Relaxed crystal structures

MnTi2S6 (P-3m1), relaxed in HSE06:
{"group": "P-3m1", "cell": {"a": 3.403, "c": 19.671}, "sites": [["Mn", "1a", 0, 0, 0], ["Ti", "2c", 0, 0, 0.3345], ["S", "2d", "1/3", "2/3", 0.0657], ["S", "2d", "1/3", "2/3", 0.4056], ["S", "2d", "1/3", "2/3", 0.7367]]}
